Relaxed surfaces of W5B4C3 (R3m)

Miller indices refer to the conventional cell with roughly a = 2.9 Å, c = 46.6 Å. A slab's termination, or an adsorbate's site, needn't be the most stable one. Unless it was free, the lattice is the bulk crystal's, which may come from another functional.

A (0001) slab (4 B, 3 C and 5 W atoms), relaxed in r2SCAN with the first 5 atoms held:
12
Lattice="2.9515 0 0 -1.4758 2.5561 0 0 0 28.7297" pbc="T T F"
B 0 1.704 11.792
B 0 0 12.409
W 0 1.704 14.02
C 0 0 15.432
W 0 1.704 16.849
W 0 0 7.4
C 0 1.704 8.747
W 0 0 10.184
C 0 0 18.235
W 0 1.704 19.657
B 0 0 21.271
B 1.476 0.852 21.325

A (0001) slab (4 B, 3 C and 5 W atoms), relaxed in r2SCAN with the first 4 atoms held:
12
Lattice="2.9515 0 0 -1.4758 2.5561 0 0 0 28.7307" pbc="T T F"
W 0 1.704 11.885
B 1.476 0.852 13.495
B 0 1.704 14.112
W 1.476 0.852 15.723
B 0 0 7.409
B 1.476 0.852 7.46
W 0 1.704 9.072
C 1.476 0.852 10.496
C 0 1.704 17.142
W 1.476 0.852 18.551
C 0 1.704 19.982
W 1.476 0.852 21.328

A (10-14) slab (20 B, 15 C and 25 W atoms), relaxed in r2SCAN with the first 24 atoms held:
60
Lattice="2.9515 0 0 0 15.9181 0 0 0 27.5825" pbc="T T F"
W 0 0.001 11.602
W 1.476 11.988 11.592
B 0 7.395 11.726
B 0 13.743 12.079
W 1.476 9.241 12.194
C 0 4.486 12.364
C 0 10.81 12.722
W 1.476 6.055 12.892
C 0 1.745 12.964
B 0 7.9 13.36
W 1.476 3.312 13.493
B 0 14.71 13.612
W 1.476 0.549 14.099
W 0 12.535 14.088
B 1.476 7.942 14.223
B 1.476 14.29 14.576
W 0 9.788 14.69
C 1.476 5.033 14.86
C 1.476 11.357 15.219
W 0 6.603 15.389
C 1.476 2.292 15.461
B 1.476 8.448 15.857
W 0 3.859 15.99
B 1.476 15.258 16.108
C 0 3.551 7.603
W 1.476 4.945 7.993
C 0 0.742 8.269
B 0 6.7 8.265
W 1.476 2.244 8.533
B 1.476 7.084 8.903
B 0 13.69 8.867
W 1.476 15.445 9.119
W 0 11.451 9.301
B 1.476 13.175 9.453
W 0 8.6 9.734
C 1.476 4.01 9.891
C 1.476 10.206 10.189
W 0 5.553 10.431
C 1.476 1.233 10.505
B 1.476 7.31 10.816
W 0 2.781 11.016
B 1.476 14.201 11.138
W 0 1.107 16.567
W 1.476 13.083 16.57
B 0 8.534 16.768
B 0 14.803 17.056
W 1.476 10.287 17.163
C 0 5.6 17.387
C 0 11.841 17.697
C 0 2.85 17.91
W 1.476 7.226 17.85
W 1.476 4.394 18.375
B 0 8.718 18.719
B 0 15.829 18.693
W 1.476 1.613 18.918
W 0 13.587 19.064
B 1.476 9.126 19.329
B 1.476 15.334 19.354
W 0 10.876 19.576
C 1.476 12.31 19.937

A (01-12) slab (20 B, 15 C and 25 W atoms), relaxed in r2SCAN with the first 21 atoms held:
60
Lattice="2.9515 0 0 0 15.642 0 0 0 27.0891" pbc="T T F"
B 0 12.872 11.24
B 1.476 6.69 11.419
W 0 15.087 11.482
W 0 2.256 11.79
W 0 5.048 12.096
W 0 8.29 12.452
W 0 11.086 12.758
B 0 13.299 13.001
B 1.476 6.647 13.129
C 0 0.662 13.33
C 1.476 9.608 13.453
C 0 3.451 13.636
B 1.476 12.593 13.78
B 0 6.412 13.96
W 1.476 14.808 14.023
W 1.476 1.978 14.331
W 1.476 4.77 14.637
W 1.476 8.012 14.993
W 1.476 10.807 15.299
B 1.476 13.021 15.542
B 0 6.369 15.67
W 0 8.828 7.475
B 1.476 7.193 7.884
W 0 11.582 7.889
B 0 13.825 8.175
C 1.476 10.126 8.415
C 0 1.185 8.539
B 0 6.912 8.617
B 1.476 13.151 8.599
C 0 4.026 8.775
W 1.476 15.418 8.968
W 1.476 2.553 9.276
W 1.476 5.338 9.474
W 1.476 8.533 9.876
W 1.476 11.333 10.253
B 0 6.904 10.522
B 1.476 13.593 10.492
C 1.476 0.941 10.817
C 0 9.849 10.928
C 1.476 3.723 11.129
C 1.476 0.395 15.837
C 0 9.338 15.959
C 1.476 3.214 16.165
B 0 12.298 16.297
W 0 14.556 16.522
B 1.476 6.145 16.571
W 0 1.722 16.83
W 0 4.51 17.217
W 0 7.696 17.595
W 0 10.481 17.815
B 0 12.742 18.181
C 0 0.15 18.328
C 1.476 9.064 18.287
B 1.476 6.173 18.497
B 1.476 12.068 18.611
C 0 2.888 18.691
W 1.476 14.302 18.893
B 0 5.871 19.222
W 1.476 1.434 19.273
W 1.476 4.225 19.573

A (10-11) slab (20 B, 15 C and 25 W atoms), relaxed in r2SCAN with the first 21 atoms held:
60
Lattice="2.9515 0 0 -1.4758 15.5723 0 0 0 27.3384" pbc="T T F"
W 1.476 11.835 11.385
W 1.476 9.027 11.538
W 1.476 5.77 11.717
W 1.476 2.966 11.871
W 1.476 0.141 12.025
B 0 13.489 12.147
C 0 10.49 12.312
B 0 7.516 12.475
B 1.476 7.419 13.333
C 1.476 4.446 13.496
C 1.476 1.644 13.65
B 0 14.198 13.815
W 0 11.974 13.937
W 0 9.167 14.091
W 0 5.91 14.269
W 0 3.106 14.423
W 0 0.281 14.578
B 1.476 13.629 14.7
C 1.476 10.63 14.864
B 1.476 7.656 15.027
B 0 7.559 15.885
B 0 7.209 7.418
B 1.476 7.343 7.931
C 1.476 4.258 8.603
C 1.476 1.4 8.844
W 0 8.842 9.036
W 0 11.676 9.032
B 0 13.955 8.978
W 0 5.632 9.06
W 0 2.858 9.342
W 0 0.075 9.491
B 1.476 13.349 9.469
C 1.476 10.317 9.73
B 1.476 7.343 9.846
B 0 7.304 10.722
C 0 4.312 10.987
C 0 1.519 11.122
B 1.476 14.093 11.29
C 0 4.613 16.031
C 0 1.787 16.169
B 1.476 14.329 16.365
W 1.476 12.114 16.481
W 1.476 9.259 16.673
W 1.476 3.257 16.932
W 1.476 6.07 16.854
W 1.476 0.441 17.085
B 0 13.74 17.225
C 0 10.725 17.413
B 0 7.766 17.702
C 1.476 4.721 18.572
C 1.476 1.954 18.677
B 1.476 7.76 18.696
W 0 12.264 19.019
B 0 14.511 18.999
W 0 9.526 19.165
W 0 6.166 19.255
W 0 3.387 19.388
W 0 0.572 19.476
B 1.476 13.922 19.587
C 1.476 10.865 19.714
